Relaxed structures: R-3m Bi3Se4(0001) on Fm-3m Cu(100)

6 cells of Bi3Se4(0001) on 15 of Cu(100), with [10-10] along [011]; the film is strained by +1.0% and −2.8% in the plane and +1.5% along its normal. The learned potential PET-MAD placed the film on the substrate, for up to three pairs of terminations. DFT then relaxed up to 6 Å on each side of the interface, with the rest of the substrate held and the rest of the film rigid, and the same atoms of each slab alone.

The interface (18 Bi, 105 Cu and 24 Se atoms), relaxed in r2SCAN+rVV10:
147
Lattice="7.5718 0 0 0 12.6197 0 0 0 38.4" pbc="T T F"
Cu 0 2.523 7.554
Cu 2.524 2.523 7.554
Cu 5.048 2.523 7.554
Cu 0 5.047 7.554
Cu 2.524 5.047 7.554
Cu 5.048 5.047 7.554
Cu 0 7.571 7.554
Cu 2.524 7.571 7.554
Cu 5.048 7.571 7.554
Cu 0 10.095 7.554
Cu 2.524 10.095 7.554
Cu 5.048 10.095 7.554
Cu 0 12.618 7.554
Cu 2.524 12.618 7.554
Cu 5.048 12.618 7.554
Cu 1.261 1.261 9.272
Cu 3.785 1.261 9.272
Cu 6.309 1.261 9.272
Cu 1.261 3.784 9.272
Cu 3.785 3.784 9.272
Cu 6.309 3.784 9.272
Cu 1.261 6.308 9.272
Cu 3.785 6.308 9.272
Cu 6.309 6.308 9.272
Cu 1.261 8.832 9.272
Cu 3.785 8.832 9.272
Cu 6.309 8.832 9.272
Cu 1.261 11.356 9.272
Cu 3.785 11.356 9.272
Cu 6.309 11.356 9.272
Cu 0.001 0.001 11.05
Cu 2.525 0.001 11.05
Cu 5.048 0.001 11.05
Cu 0.001 2.525 11.05
Cu 2.525 2.525 11.05
Cu 5.048 2.525 11.05
Cu 0.001 5.049 11.05
Cu 2.525 5.049 11.05
Cu 5.048 5.049 11.05
Cu 0.001 7.573 11.05
Cu 2.525 7.573 11.05
Cu 5.048 7.573 11.05
Cu 0.001 10.097 11.05
Cu 2.525 10.097 11.05
Cu 5.048 10.097 11.05
Cu 1.262 1.262 12.804
Cu 3.786 1.262 12.804
Cu 6.31 1.262 12.804
Cu 1.262 3.786 12.804
Cu 3.786 3.786 12.804
Cu 6.31 3.786 12.804
Cu 1.262 6.31 12.804
Cu 3.786 6.31 12.804
Cu 6.31 6.31 12.804
Cu 1.262 8.834 12.804
Cu 3.786 8.834 12.804
Cu 6.31 8.834 12.804
Cu 1.262 11.358 12.804
Cu 3.786 11.358 12.804
Cu 6.31 11.358 12.804
Cu 2.527 10.098 14.55
Cu 2.517 0.007 14.565
Cu 5.032 0.001 14.578
Cu 7.564 0.007 14.59
Cu 2.519 2.539 14.593
Cu 5.033 2.523 14.578
Cu 7.567 2.531 14.572
Cu 0.004 5.048 14.571
Cu 5.055 5.047 14.583
Cu 2.541 5.06 14.575
Cu 0.01 7.559 14.569
Cu 2.538 7.567 14.577
Cu 5.058 7.562 14.559
Cu 5.045 10.087 14.587
Cu 7.568 10.092 14.578
Cu 1.281 8.848 16.333
Cu 3.785 8.826 16.337
Cu 6.32 8.774 16.345
Cu 1.274 11.372 16.336
Cu 6.285 11.356 16.323
Cu 1.249 1.288 16.355
Cu 3.749 1.272 16.362
Cu 6.285 1.273 16.359
Cu 1.266 3.817 16.356
Cu 3.784 3.809 16.384
Cu 6.297 3.761 16.356
Cu 1.291 6.309 16.353
Cu 3.838 6.315 16.376
Cu 6.338 6.289 16.379
Cu 3.752 11.354 16.364
Cu 0.033 10.03 18.02
Cu 2.532 0.013 18.143
Cu 4.997 0.006 18.105
Cu 7.508 2.563 18.12
Cu 0.039 5.059 18.121
Cu 2.604 7.672 18.071
Cu 4.944 9.955 18.059
Cu 7.558 12.598 18.109
Cu 4.972 2.463 18.189
Cu 2.508 2.67 18.171
Cu 5.087 5 18.177
Cu 2.573 5.15 18.188
Cu 5.101 7.484 18.185
Cu 0.071 7.57 18.155
Cu 2.483 10.143 18.206
Se 6.25 11.129 19.582
Se 1.196 1.32 19.741
Se 6.526 4.21 20.148
Se 1.572 6.747 20.053
Bi 3.728 3.994 20.447
Se 5.575 7.952 20.507
Bi 4.302 0.998 20.565
Se 2.446 10.562 20.643
Bi 3.207 8.252 21.878
Bi 7.02 1.334 21.961
Bi 7.068 6.216 22.008
Bi 7.546 10.864 22.032
Se 1.168 3.986 24.218
Se 4.955 6.057 24.174
Se 1.136 8.174 24.222
Se 4.988 10.247 24.171
Se 4.992 1.851 24.253
Se 1.287 12.34 24.307
Bi 2.486 1.856 25.798
Bi 6.272 3.96 25.798
Bi 2.486 6.063 25.798
Bi 6.272 8.166 25.798
Bi 2.486 10.269 25.798
Bi 6.272 12.373 25.798
Se 7.568 1.855 27.453
Se 3.782 3.958 27.453
Se 7.568 6.062 27.453
Se 3.782 8.165 27.453
Se 7.568 10.268 27.453
Se 3.782 12.371 27.453
Bi 5.104 1.851 29.462
Bi 1.318 3.954 29.462
Bi 5.104 6.058 29.462
Bi 1.318 8.161 29.462
Bi 5.104 10.264 29.462
Bi 1.318 12.367 29.462
Se 2.591 1.849 30.882
Se 6.376 3.953 30.882
Se 2.591 6.056 30.882
Se 6.376 8.159 30.882
Se 2.591 10.262 30.882
Se 6.376 12.366 30.882

The strained slab of R-3m Bi3Se4(0001) alone (18 Bi and 24 Se atoms), relaxed in r2SCAN+rVV10:
42
Lattice="7.5718 0 0 0 12.6197 0 0 0 24" pbc="T T F"
Se 2.377 1.842 6.991
Se 6.163 3.945 6.991
Se 2.376 6.049 6.992
Se 6.162 8.152 6.991
Se 2.376 10.256 6.991
Se 6.163 12.359 6.99
Bi 7.462 1.842 8.374
Bi 3.677 3.945 8.375
Bi 7.461 6.049 8.375
Bi 3.676 8.152 8.375
Bi 7.462 10.255 8.375
Bi 3.677 12.359 8.374
Se 4.983 1.84 10.373
Se 1.196 3.943 10.373
Se 4.982 6.047 10.373
Se 1.196 8.15 10.373
Se 4.982 10.253 10.373
Se 1.197 12.357 10.372
Bi 2.505 1.839 11.998
Bi 6.291 3.943 11.998
Bi 2.505 6.046 11.998
Bi 6.291 8.149 11.998
Bi 2.505 10.252 11.998
Bi 6.291 12.356 11.998
Se 0.016 1.838 13.653
Se 3.802 3.941 13.653
Se 0.016 6.045 13.653
Se 3.802 8.148 13.653
Se 0.016 10.251 13.653
Se 3.802 12.355 13.653
Bi 5.123 1.834 15.662
Bi 1.338 3.938 15.662
Bi 5.123 6.041 15.662
Bi 1.338 8.144 15.662
Bi 5.123 10.247 15.662
Bi 1.338 12.351 15.662
Se 2.61 1.832 17.082
Se 6.396 3.936 17.082
Se 2.61 6.039 17.082
Se 6.396 8.142 17.082
Se 2.61 10.246 17.082
Se 6.396 12.349 17.082
